Relaxed surfaces of Mg6B14SO30 (R3)

Miller indices refer to the conventional cell with roughly a = 8.7 Å, c = 21.2 Å. A slab's termination, or an adsorbate's site, needn't be the most stable one. Unless it was free, the lattice is the bulk crystal's, which may come from another functional.

A (10-11) slab (28 B, 12 Mg, 60 O and 2 S atoms), relaxed in r2SCAN with the first 42 atoms held:
102
Lattice="8.6197 0 0 -4.3099 7.5344 0 0 0 27.6709" pbc="T T F"
Mg -0.005 2.993 11.382
O -0.084 5.152 11.415
B 5.63 3.457 11.643
B 3.005 3.466 11.668
B 4.31 0.662 11.832
O 5.691 0.594 11.853
O 1.991 2.44 11.891
O 5.366 4.859 11.93
O 1.382 0.23 12.491
O 7.876 1.293 12.473
B 0.023 0.158 12.577
O 3.739 6.462 12.633
B 6.411 1.391 12.849
B 2.219 1.397 12.867
O 6.026 2.785 12.876
O 3.329 4.092 12.929
B 4.355 5.114 12.929
S 0 5.254 12.861
O 3.622 0.99 12.986
O 1.254 5.821 13.327
O 0 3.804 13.369
O -1.169 5.869 13.465
O 6.189 0.83 14.206
O 1.822 1.91 14.236
O 4.98 5.107 14.291
Mg -1.853 4.056 14.421
Mg 1.859 4.053 14.412
Mg 4.3 0.442 15.131
B 6.918 1.118 15.321
B 1.679 1.131 15.359
O 2.946 5.504 15.425
B 4.31 5.507 15.409
O -2.028 7.44 15.43
O -1.079 2.336 15.452
O 0.752 6.29 16.02
O 0.603 3.924 16.131
O -1.387 5.203 16.104
O 6.909 0.233 16.364
B 2.148 6.325 16.391
O 1.049 1.62 16.465
B -0.011 2.661 16.477
B -2.193 6.35 16.464
O -2.811 6.58 7.469
O 2.462 7.006 7.463
O 0.235 1.854 7.666
Mg 1.944 1.105 8.021
Mg 6.813 1.268 8.089
O -1.436 3.238 8.317
B 1.872 6.2 8.348
B -1.804 6.334 8.312
B -0.092 2.911 8.43
O 2.318 4.881 8.353
Mg 4.244 5.775 8.372
O -0.87 7.381 8.368
O 2.909 2.654 9.029
O 4.992 3.885 8.957
O 5.016 1.464 9.105
B -2.222 3.97 9.326
O -1.792 5.395 9.324
B 4.414 0.159 9.431
O 0.673 3.446 9.437
B 2.111 3.85 9.386
O 1.14 6.651 9.446
B 4.305 2.704 9.475
O 4.257 6.921 9.968
O 6.662 3.335 10.624
O 3.654 0.191 10.705
O 2.505 4.405 10.673
Mg -2.6 6.476 10.933
Mg 2.541 6.459 10.992
O 4.311 2.853 11.051
O 3.992 1.744 16.541
B -0.015 5.18 16.539
O 4.996 5.911 16.529
O 2.41 5.838 17.729
O -1.805 6.867 17.745
Mg 2.577 1.375 17.775
O -0.612 2.628 17.798
O 0.022 5.326 18.094
Mg 6.941 0.945 18.509
Mg 4.424 5.728 18.594
B -1.27 5.944 18.721
B 1.331 5.885 18.696
O 0.182 0.226 18.871
O 1.492 2.914 18.933
B 0.103 3.046 18.909
O -2.286 4.893 18.953
O 1.089 7.312 19.012
O 3.669 3.76 19.373
B 4.417 2.605 19.461
O 5.779 2.645 19.469
B -1.944 3.711 19.501
B 2.274 3.929 19.458
B 4.22 0.087 19.617
O 3.766 1.413 19.616
O 1.753 5.103 19.817
O -0.667 3.448 19.945
O -0.946 6.635 19.914
S 0.046 0.117 20.456
O 7.321 0.684 20.647
O 4.392 6.182 20.62
O 1.101 0.836 21.1

A (0001) slab (28 B, 12 Mg, 60 O and 2 S atoms), relaxed in r2SCAN with the first 48 atoms held:
102
Lattice="8.6197 0 0 -4.3099 7.4649 0 0 0 27.7095" pbc="T T F"
Mg 2.456 1.412 11.411
Mg 6.168 1.421 11.411
Mg 4.305 4.631 11.411
O 0 4.977 11.387
O 4.31 2.488 11.521
B -1.305 4.205 11.762
B 1.32 4.232 11.762
B -0.016 6.492 11.762
O -0.98 2.808 11.937
O 2.368 5.212 11.937
O -1.387 6.91 11.937
O 0.67 1.188 12.445
O -3.616 6.29 12.445
O 2.946 7.452 12.445
B 0 0 12.454
B 0.045 2.471 12.901
B -2.193 6.191 12.901
B 2.148 6.268 12.901
O 1.056 3.498 12.991
O -1.808 4.801 12.991
O 0.752 6.63 12.991
S 4.31 2.488 13.057
O 3.141 1.716 13.438
O 5.564 1.862 13.438
O 4.225 3.887 13.438
O -0.571 2.305 14.272
O 2.599 5.818 14.272
O -2.028 6.807 14.272
Mg -1.671 4.001 14.877
Mg 1.681 4.017 14.877
Mg -0.01 6.912 14.877
O 6.189 0.192 15.548
B 0.023 1.952 15.452
O 1.382 2.009 15.548
O 0 4.977 15.474
O 5.359 5.263 15.548
B -2.631 6.469 15.452
B 2.608 6.509 15.452
O 3.622 1.291 16.102
O 5.691 2.491 16.102
O 3.617 3.683 16.102
B 4.31 2.488 16.174
B 2.219 1.269 16.526
B 6.411 1.288 16.526
B 4.299 4.908 16.526
O -0.744 1.675 16.558
O 3.231 5.983 16.558
O -2.488 7.272 16.558
O 1.975 0.671 7.453
O 7.051 1.375 7.453
O 3.903 5.419 7.453
Mg 0.109 1.749 8.312
Mg -2.85 6.496 8.312
Mg 2.741 6.685 8.312
B 6.124 1.421 8.393
B 2.479 1.451 8.393
B 4.327 4.593 8.393
O 5.294 0.299 8.459
O 1.922 2.731 8.459
O 5.714 4.435 8.459
O -0.676 3.769 8.995
B 0 4.977 9.02
O 1.384 4.995 8.995
O -0.708 6.166 8.995
O 0 0 9.33
B -2.096 3.71 9.417
B 2.144 3.795 9.417
B -0.049 7.425 9.417
O 3.23 1.023 9.499
O 6.119 2.285 9.499
O 3.581 4.156 9.499
O 1.717 3.293 10.745
O -2.316 4.332 10.745
O 0.6 7.305 10.745
O 6.052 0.816 17.854
O 1.991 1.816 17.854
O 4.887 4.833 17.854
Mg -0.029 1.976 18.536
O 4.31 2.488 18.527
Mg -2.585 6.502 18.536
Mg 2.613 6.452 18.536
O 0 0 18.901
B 3.001 1.718 18.893
B 5.631 1.74 18.893
B 4.297 4.007 18.893
O 3.311 0.288 19.078
O 6.715 2.723 19.078
O 2.904 4.454 19.078
O 0.659 3.787 19.509
O -1.36 5.001 19.509
B 0 4.977 19.499
O 0.701 6.142 19.509
B 2.045 3.559 19.632
B -2.25 3.914 19.632
B 0.205 7.456 19.632
O 5.362 0.94 20.051
O 2.443 2.351 20.051
O 5.125 4.174 20.051
S 0 0 20.539
O -0.166 1.411 20.83
O 3.171 6.616 20.83
O -3.005 6.904 20.83
